Relaxed structures from a DFT study of F on O's site next to N on O's site in HfO2 (Pca21); at a 3-fold site of O

They can include metastable forms, forms that only their symmetry keeps from distorting, and reference structures, such as a clean host or a free molecule. Many lattices were held, and may come from another functional. Learned potentials proposed many of the starting structures, and made any amorphous part.

A supercell with the defect (1 F, 32 Hf, 1 N and 62 O atoms, charge +2), relaxed in HSE06:
96
Lattice="10.4922 0 0 0 5.0301 10.1176 5.2461 -10.0602 0" pbc="T T T"
Hf 8.015 -6.176 0.038
Hf 10.683 -3.862 0.008
O 4.021 -4.934 1.229
O 3.997 0.304 1.247
O 11.901 -5.246 1.266
O 6.651 -4.992 1.294
O 9.329 -4.841 1.295
O 1.44 -0.206 1.287
O 6.644 -0.19 1.278
O 9.289 0.168 1.278
O 5.127 -2.716 1.709
O 11.193 -7.924 1.82
O 5.97 -7.842 1.768
O 13.829 -7.22 1.814
O 11.287 -2.825 1.8
N 3.663 -2.313 1.789
O 8.487 -2.197 1.811
O 8.54 -7.134 1.859
Hf 5.078 -6.191 2.53
Hf 10.357 -6.235 2.539
Hf 12.941 -3.92 2.545
Hf 10.311 -1.179 2.539
Hf 5.077 -0.867 2.525
Hf 2.414 1.211 2.538
Hf 7.848 -3.928 2.62
Hf 7.725 1.193 2.56
O 6.527 -5.264 3.799
O 11.738 -5.225 3.812
O 9.141 -4.87 3.824
O 3.903 -4.798 3.806
O 1.158 -0.177 3.805
O 3.785 0.149 3.802
O 9.062 0.167 3.813
O 6.451 -0.141 3.857
O 7.073 -2.824 4.232
O 9.796 -7.225 4.334
O 15.035 -7.187 4.32
O 12.451 -2.837 4.328
O 9.749 -2.221 4.303
O 12.426 -7.869 4.354
F 4.586 -2.134 4.446
O 1.909 2.143 4.359
Hf 8.071 -6.254 5.075
Hf 13.308 -6.2 5.084
Hf 5.495 -3.971 5.098
Hf 10.7 -3.848 5.091
Hf 8.032 -1.181 5.079
Hf 2.696 -1.126 5.117
Hf 5.438 1.211 5.139
Hf 10.628 1.189 5.079
O 6.676 -5.214 6.316
O 11.932 -5.196 6.332
O 14.557 -4.863 6.34
O 9.297 -4.838 6.322
O 11.881 -0.169 6.336
O 4.029 0.172 6.317
O 9.271 0.18 6.341
O 6.668 -0.184 6.356
O 5.981 -2.856 6.819
O 3.338 -2.18 6.834
O 8.587 -2.184 6.848
O 3.344 2.85 6.841
O 11.215 -2.832 6.865
O 0.703 2.178 6.869
O 5.966 2.178 6.891
O 8.577 2.85 6.88
Hf 10.332 -6.179 7.587
Hf 15.563 -6.222 7.63
Hf 12.967 -3.854 7.601
Hf 7.71 -3.844 7.61
Hf 5.08 -1.199 7.578
Hf 10.302 -1.168 7.614
Hf 2.442 1.2 7.597
Hf 7.699 1.174 7.63
O 3.827 0.176 8.833
O 6.462 -5.204 8.851
O 11.708 -5.211 8.857
O 14.327 -4.851 8.863
O 9.095 -4.835 8.851
O 6.446 -0.215 8.869
O 11.704 -0.18 8.855
O 9.068 0.194 8.886
O 4.491 2.851 9.297
O 12.397 -2.859 9.388
O 7.164 -2.842 9.399
O 4.524 -2.2 9.363
O 9.757 -2.149 9.413
O 1.901 2.195 9.375
O 7.097 2.178 9.439
O 9.764 2.845 9.416
Hf 5.318 1.147 10.028
Hf 5.42 -3.863 10.116
Hf 10.673 -3.819 10.083
Hf 13.287 -1.189 10.115
Hf 8.031 3.847 10.114
Hf 2.824 3.86 10.096

A supercell with the defect (1 F, 32 Hf, 1 N and 62 O atoms, charge +2), relaxed in PBEsol:
96
Lattice="10.4922 0 0 0 5.0301 10.1176 5.2461 -10.0602 0" pbc="T T T"
Hf 8.015 -6.172 0.033
O 4.006 -4.919 1.229
O 3.981 0.313 1.246
O 11.884 -5.263 1.263
O 6.634 -5.003 1.298
O 9.318 -4.828 1.294
O 1.429 -0.22 1.29
O 6.639 -0.194 1.271
O 9.278 0.182 1.279
O 5.14 -2.729 1.724
O 5.961 -7.853 1.777
O 11.18 -7.942 1.833
O 13.82 -7.205 1.823
O 11.283 -2.835 1.805
N 3.663 -2.312 1.797
O 8.484 -2.182 1.821
O 8.529 -7.122 1.871
Hf 5.077 -6.184 2.519
Hf 10.352 -6.232 2.529
Hf 12.936 -3.929 2.531
Hf 10.308 -1.176 2.529
Hf 5.081 -0.859 2.52
Hf 2.411 1.206 2.532
Hf 7.725 1.19 2.549
Hf 7.841 -3.926 2.613
O 6.535 -5.272 3.801
O 11.745 -5.237 3.812
O 9.149 -4.858 3.824
O 3.91 -4.787 3.805
O 1.17 -0.186 3.803
O 3.801 0.168 3.81
O 9.076 0.18 3.815
O 6.469 -0.155 3.858
O 7.08 -2.832 4.246
O 9.804 -7.21 4.345
O 15.044 -7.173 4.327
O 12.457 -2.849 4.335
O 9.756 -2.207 4.313
O 12.433 -7.882 4.364
O 1.916 2.132 4.371
F 4.594 -2.119 4.452
Hf 8.071 -6.248 5.067
Hf 13.309 -6.196 5.073
Hf 5.491 -3.972 5.089
Hf 10.702 -3.851 5.08
Hf 8.035 -1.175 5.072
Hf 2.698 -1.125 5.106
Hf 5.437 1.206 5.128
Hf 10.628 1.186 5.069
O 6.658 -5.23 6.32
O 11.916 -5.21 6.331
O 9.278 -4.823 6.321
O 14.54 -4.849 6.341
O 11.866 -0.183 6.335
O 4.015 0.183 6.319
O 9.259 0.192 6.344
O 6.654 -0.195 6.358
O 5.971 -2.867 6.828
O 3.33 -2.17 6.841
O 11.206 -2.847 6.876
O 8.578 -2.173 6.859
O 0.693 2.164 6.877
O 5.954 2.165 6.901
O 3.334 2.865 6.854
O 8.567 2.863 6.888
Hf 10.33 -6.173 7.574
Hf 15.563 -6.216 7.618
Hf 7.707 -3.851 7.601
Hf 12.965 -3.86 7.59
Hf 5.079 -1.194 7.573
Hf 10.299 -1.166 7.607
Hf 2.441 1.193 7.584
Hf 7.696 1.171 7.623
O 3.836 0.185 8.83
O 6.475 -5.216 8.852
O 11.72 -5.224 8.854
O 9.108 -4.824 8.85
O 14.341 -4.838 8.864
O 6.458 -0.225 8.873
O 11.717 -0.193 8.853
O 9.08 0.204 8.887
O 4.506 2.867 9.311
O 7.174 -2.854 9.408
O 12.406 -2.872 9.397
O 4.533 -2.188 9.373
O 9.765 -2.137 9.426
O 1.913 2.18 9.382
O 7.109 2.166 9.448
O 9.775 2.857 9.424
Hf 5.32 1.148 10.024
Hf 5.424 -3.868 10.107
Hf 10.675 -3.826 10.074
Hf 13.287 -1.185 10.101
Hf 10.685 1.163 10.113
Hf 2.828 3.862 10.09
Hf 8.035 3.851 10.103

A supercell with the defect (1 F, 32 Hf, 1 N and 62 O atoms, charge +2), relaxed in RPBE:
96
Lattice="10.4922 0 0 0 5.0301 10.1176 5.2461 -10.0602 0" pbc="T T T"
Hf 8.014 -6.169 0.027
O 3.99 -4.908 1.217
O 6.632 -0.201 1.25
O 3.965 0.321 1.234
O 11.869 -5.277 1.25
O 6.617 -5.023 1.291
O 9.301 -4.811 1.281
O 1.422 -0.24 1.283
O 9.267 0.196 1.267
O 5.941 -7.875 1.798
O 13.8 -7.185 1.846
O 11.27 -2.85 1.823
O 5.167 -2.756 1.769
N 3.662 -2.301 1.822
O 8.462 -2.159 1.842
O 11.157 -7.962 1.859
O 8.508 -7.104 1.893
Hf 5.075 -6.182 2.51
Hf 10.347 -6.228 2.52
Hf 12.939 -3.933 2.52
Hf 10.306 -1.175 2.518
Hf 5.087 -0.856 2.505
Hf 2.41 1.203 2.526
Hf 7.727 1.188 2.539
Hf 7.825 -3.919 2.598
O 6.54 -5.281 3.79
O 11.754 -5.25 3.798
O 3.918 -4.776 3.793
O 9.154 -4.836 3.808
O 1.185 -0.2 3.791
O 6.485 -0.171 3.844
O 3.819 0.186 3.803
O 9.091 0.196 3.803
O 15.061 -7.155 4.349
O 7.088 -2.843 4.263
O 9.772 -2.186 4.332
O 9.82 -7.187 4.368
O 12.473 -2.865 4.351
O 1.932 2.114 4.394
O 7.202 2.157 4.386
F 4.608 -2.1 4.481
Hf 8.068 -6.243 5.058
Hf 13.305 -6.197 5.065
Hf 5.485 -3.973 5.081
Hf 10.699 -3.851 5.069
Hf 8.035 -1.172 5.064
Hf 2.697 -1.123 5.095
Hf 5.435 1.201 5.115
Hf 10.626 1.183 5.062
O 6.639 -5.249 6.312
O 11.899 -5.225 6.316
O 9.259 -4.807 6.306
O 14.521 -4.834 6.329
O 6.636 -0.212 6.346
O 11.848 -0.2 6.324
O 3.998 0.199 6.309
O 9.241 0.207 6.333
O 5.952 -2.887 6.851
O 11.186 -2.867 6.897
O 3.31 -2.151 6.864
O 8.559 -2.156 6.877
O 0.672 2.143 6.902
O 5.933 2.146 6.919
O 3.313 2.886 6.876
O 8.548 2.883 6.913
Hf 10.329 -6.171 7.561
Hf 15.563 -6.213 7.61
Hf 7.705 -3.854 7.593
Hf 12.963 -3.864 7.581
Hf 5.077 -1.191 7.568
Hf 10.296 -1.164 7.599
Hf 2.441 1.189 7.574
Hf 7.693 1.168 7.613
O 6.493 -5.234 8.845
O 11.734 -5.239 8.839
O 9.123 -4.809 8.838
O 11.731 -0.208 8.84
O 3.848 0.197 8.818
O 14.357 -4.823 8.852
O 6.469 -0.235 8.865
O 9.092 0.219 8.875
O 4.532 2.888 9.331
O 7.19 -2.87 9.429
O 12.424 -2.892 9.418
O 4.55 -2.172 9.396
O 9.782 -2.117 9.449
O 1.937 2.158 9.407
O 9.796 2.877 9.447
O 7.129 2.147 9.471
Hf 5.325 1.153 10.023
Hf 5.426 -3.872 10.1
Hf 10.674 -3.828 10.065
Hf 13.285 -1.183 10.09
Hf 10.686 1.16 10.103
Hf 2.832 3.862 10.082
Hf 8.036 3.854 10.091

A supercell with the defect (1 F, 32 Hf, 1 N and 62 O atoms, charge +2), relaxed in r2SCAN:
96
Lattice="10.4922 0 0 0 5.0301 10.1176 5.2461 -10.0602 0" pbc="T T T"
Hf 8.014 -6.173 0.033
Hf 10.684 -3.866 0
O 4.007 -4.924 1.226
O 3.986 0.307 1.243
O 11.887 -5.261 1.261
O 6.637 -5.007 1.294
O 9.316 -4.83 1.29
O 1.433 -0.219 1.286
O 6.639 -0.195 1.27
O 9.281 0.178 1.275
O 5.152 -2.736 1.735
O 5.963 -7.852 1.778
O 11.182 -7.937 1.834
O 13.821 -7.21 1.823
O 11.281 -2.837 1.811
N 3.653 -2.306 1.805
O 8.481 -2.183 1.823
O 8.531 -7.127 1.869
Hf 5.078 -6.187 2.522
Hf 10.351 -6.232 2.531
Hf 12.939 -3.932 2.536
Hf 10.31 -1.178 2.531
Hf 5.083 -0.867 2.521
Hf 2.414 1.205 2.533
Hf 7.838 -3.925 2.612
Hf 7.726 1.19 2.552
O 6.531 -5.269 3.798
O 11.743 -5.236 3.808
O 9.145 -4.858 3.819
O 3.909 -4.789 3.802
O 1.169 -0.186 3.8
O 3.8 0.164 3.805
O 9.075 0.178 3.811
O 6.465 -0.153 3.855
O 7.075 -2.828 4.243
O 9.802 -7.213 4.346
O 15.043 -7.177 4.33
O 12.458 -2.848 4.337
O 9.755 -2.21 4.314
O 12.432 -7.88 4.364
O 1.915 2.135 4.369
F 4.591 -2.12 4.456
Hf 8.068 -6.248 5.069
Hf 13.307 -6.199 5.077
Hf 5.489 -3.969 5.091
Hf 10.7 -3.85 5.082
Hf 8.032 -1.175 5.073
Hf 2.698 -1.126 5.107
Hf 5.437 1.207 5.13
Hf 10.629 1.186 5.072
O 6.66 -5.227 6.316
O 11.918 -5.208 6.328
O 14.542 -4.852 6.337
O 9.281 -4.827 6.316
O 11.869 -0.18 6.332
O 4.016 0.183 6.316
O 9.26 0.19 6.339
O 6.655 -0.194 6.354
O 5.972 -2.864 6.828
O 3.331 -2.173 6.842
O 11.207 -2.844 6.876
O 8.578 -2.175 6.858
O 0.695 2.168 6.879
O 5.956 2.169 6.901
O 3.334 2.862 6.854
O 8.568 2.86 6.891
Hf 10.331 -6.175 7.576
Hf 15.563 -6.218 7.621
Hf 12.966 -3.859 7.593
Hf 7.708 -3.849 7.601
Hf 5.078 -1.194 7.575
Hf 10.3 -1.166 7.608
Hf 2.442 1.194 7.588
Hf 7.697 1.171 7.624
O 6.474 -5.215 8.849
O 9.106 -4.824 8.845
O 3.835 0.184 8.828
O 11.718 -5.222 8.851
O 14.34 -4.84 8.86
O 6.455 -0.222 8.87
O 11.715 -0.19 8.85
O 9.078 0.203 8.883
O 4.505 2.864 9.311
O 7.172 -2.851 9.407
O 12.405 -2.869 9.397
O 4.532 -2.192 9.374
O 9.766 -2.139 9.426
O 1.912 2.184 9.386
O 9.774 2.855 9.427
O 7.107 2.169 9.451
Hf 5.32 1.15 10.029
Hf 5.422 -3.866 10.11
Hf 10.673 -3.825 10.077
Hf 13.285 -1.186 10.104
Hf 2.826 3.865 10.087
Hf 8.033 3.851 10.106
